Relaxed structures: Er3Si5 on GaSb(001)

The contact is strained to fit the semiconductor's face, in one or more orientations, and the learned potential PET-MAD chose the terminations. DFT then relaxed each cell, with the semiconductor's middle held.

A periodic cell with two interfaces (Er39Ga48Sb48Si55), relaxed in r2SCAN:
190
Lattice="8.6722 0 0 0 13.0083 0 -0.1283 -1.4729 41.7007" pbc="T T T"
Ga 2.168 2.168 0.766
Ga 6.504 2.168 0.766
Ga 2.168 6.504 0.766
Ga 6.504 6.504 0.766
Ga 2.168 10.84 0.766
Ga 6.504 10.84 0.766
Sb 2.168 0 2.3
Sb 6.504 0 2.3
Sb 2.168 4.336 2.3
Sb 6.504 4.336 2.3
Sb 2.168 8.672 2.3
Sb 6.504 8.672 2.3
Ga 0 0 3.833
Ga 4.336 0 3.833
Ga 0 4.336 3.833
Ga 4.336 4.336 3.833
Ga 0 8.672 3.833
Ga 4.336 8.672 3.833
Sb 0 2.168 5.366
Sb 4.336 2.168 5.366
Sb 0 6.504 5.366
Sb 4.336 6.504 5.366
Sb 0 10.84 5.366
Sb 4.336 10.84 5.366
Ga 2.188 2.369 6.901
Ga 6.484 2.369 6.901
Ga 2.183 6.432 6.934
Ga 6.489 6.433 6.934
Ga 2.163 10.756 6.902
Ga 6.51 10.757 6.902
Sb 2.197 0.054 8.275
Sb 6.477 0.054 8.275
Sb 2.101 8.62 8.498
Sb 6.573 8.62 8.499
Sb 2.379 4.375 8.623
Sb 6.294 4.376 8.623
Ga 0.001 0.017 9.727
Ga 0.001 4.491 9.751
Ga 4.337 9.186 9.79
Ga 4.337 0.014 9.895
Ga 0.001 8.391 10.182
Ga 4.338 4.707 10.902
Si 0.002 6.261 11.374
Sb 0.001 2.287 11.609
Er 2.007 -0.223 11.697
Er 6.668 -0.223 11.697
Sb 4.338 2.036 11.833
Sb 0.002 10.432 11.949
Sb 4.338 10.655 12.001
Sb 2.301 6.104 12.596
Sb 6.376 6.104 12.597
Er 2.204 9.175 13.706
Er 6.472 9.177 13.706
Si 0.003 0.323 13.773
Er 2.139 2.987 13.768
Er 6.538 2.987 13.77
Si 0.001 10.643 15.281
Si 4.339 10.621 15.303
Si 4.339 1.677 15.448
Si 4.339 4.075 15.429
Si 0.003 4.181 15.372
Si 0.003 8.187 15.449
Si 4.338 8.226 15.532
Si 0.003 1.822 15.631
Er 2.137 -0.28 15.763
Er 6.54 -0.281 15.763
Er 2.19 6.198 15.763
Er 6.487 6.198 15.763
Er 2.16 9.48 17.332
Er 6.518 9.479 17.331
Er 2.187 2.977 17.401
Er 6.492 2.975 17.403
Si 0.004 5.104 17.537
Si 4.34 5.116 17.546
Si 0.004 11.596 17.483
Si 4.339 11.588 17.475
Si 4.339 0.94 17.784
Si 0.003 7.479 17.788
Si 0.004 0.954 17.877
Si 4.338 7.502 17.867
Er 2.182 -0.479 19.34
Er 6.497 -0.478 19.339
Si 0.003 10.075 19.332
Si 4.34 10.077 19.326
Si 0.004 3.572 19.381
Si 4.34 3.581 19.388
Er 2.165 6.047 19.366
Er 6.514 6.048 19.366
Si 0.006 0.972 20.815
Si 4.336 0.987 20.83
Si 0.004 7.488 20.819
Si 4.34 7.476 20.841
Si 0.002 5.101 21.233
Si 4.338 5.096 21.241
Si 0.005 11.593 21.192
Si 4.34 11.598 21.189
Er 6.506 2.999 21.343
Er 2.178 9.509 21.307
Er 6.503 9.509 21.31
Er 2.171 2.999 21.352
Er 6.503 -0.261 22.942
Er 2.171 -0.265 22.963
Er 2.164 6.251 22.965
Er 6.513 6.252 22.966
Si 0.009 1.846 23.06
Si 4.34 1.858 23.08
Si 4.34 8.342 23.073
Si 0.004 8.352 23.059
Si -0.002 10.745 23.439
Si 4.337 10.728 23.43
Si 0.007 4.222 23.475
Si 4.341 4.237 23.493
Si 4.341 0.331 24.925
Si -0.001 0.373 24.938
Er 6.523 2.803 24.948
Er 2.156 9.284 24.889
Er 6.521 9.279 24.893
Er 2.153 2.789 24.983
Si -0.003 6.896 24.976
Si 4.332 6.856 24.957
Si 4.339 10.816 26.152
Si 0.015 10.739 26.283
Si 0.006 4.22 26.619
Si 4.328 4.221 26.577
Si 4.336 8.463 26.734
Si 4.365 1.854 26.763
Si 0.002 8.409 26.837
Er 2.148 -0.345 26.897
Er 6.518 -0.34 26.865
Si -0.007 1.818 26.851
Er 2.192 6.289 26.931
Er 6.466 6.292 26.941
Er 6.519 2.936 28.489
Si 4.315 11.36 28.52
Er 2.211 2.891 28.551
Si -0.024 11.366 28.595
Si 4.375 0.713 28.793
Si 4.305 7.48 28.82
Si 0.002 4.972 28.92
Ga 4.318 5.022 28.955
Ga -0.036 7.413 29.043
Er 2.164 9.461 28.982
Er 6.459 9.463 28.968
Ga 0.263 0.742 29.121
Ga 6.672 0.524 30.166
Ga 6.489 5.159 30.347
Ga 2.143 5.174 30.386
Er 3.912 0.642 31.509
Sb 1.96 11.41 31.529
Sb 2.047 7.499 31.578
Sb 6.48 7.466 31.591
Sb 6.355 11.321 31.62
Sb 6.358 2.839 31.799
Sb 1.963 2.868 31.758
Ga 4.251 7.229 33.096
Ga -0.074 7.244 33.206
Ga 4.091 11.302 33.236
Ga 8.557 11.496 33.183
Ga 8.522 2.843 33.353
Ga 4.131 3.004 33.367
Sb 4.199 0.644 34.773
Sb 8.544 0.633 34.795
Sb 8.545 5.075 34.783
Sb 4.214 5.152 34.813
Sb 4.22 9.265 34.832
Sb 8.544 9.372 34.802
Ga 2.04 0.695 36.335
Ga 6.376 0.695 36.335
Ga 2.04 5.031 36.335
Ga 6.376 5.031 36.335
Ga 2.04 9.367 36.335
Ga 6.376 9.367 36.335
Sb 2.04 2.863 37.868
Sb 6.376 2.863 37.868
Sb 2.04 7.199 37.868
Sb 6.376 7.199 37.868
Sb 2.04 11.535 37.868
Sb 6.376 11.535 37.868
Ga 4.208 2.863 39.401
Ga 8.544 2.863 39.401
Ga 4.208 7.199 39.401
Ga 8.544 7.199 39.401
Ga 4.208 11.535 39.401
Ga 8.544 11.535 39.401
Sb 4.208 0.695 40.934
Sb 8.544 0.695 40.934
Sb 4.208 5.031 40.934
Sb 8.544 5.031 40.934
Sb 4.208 9.367 40.934
Sb 8.544 9.367 40.934
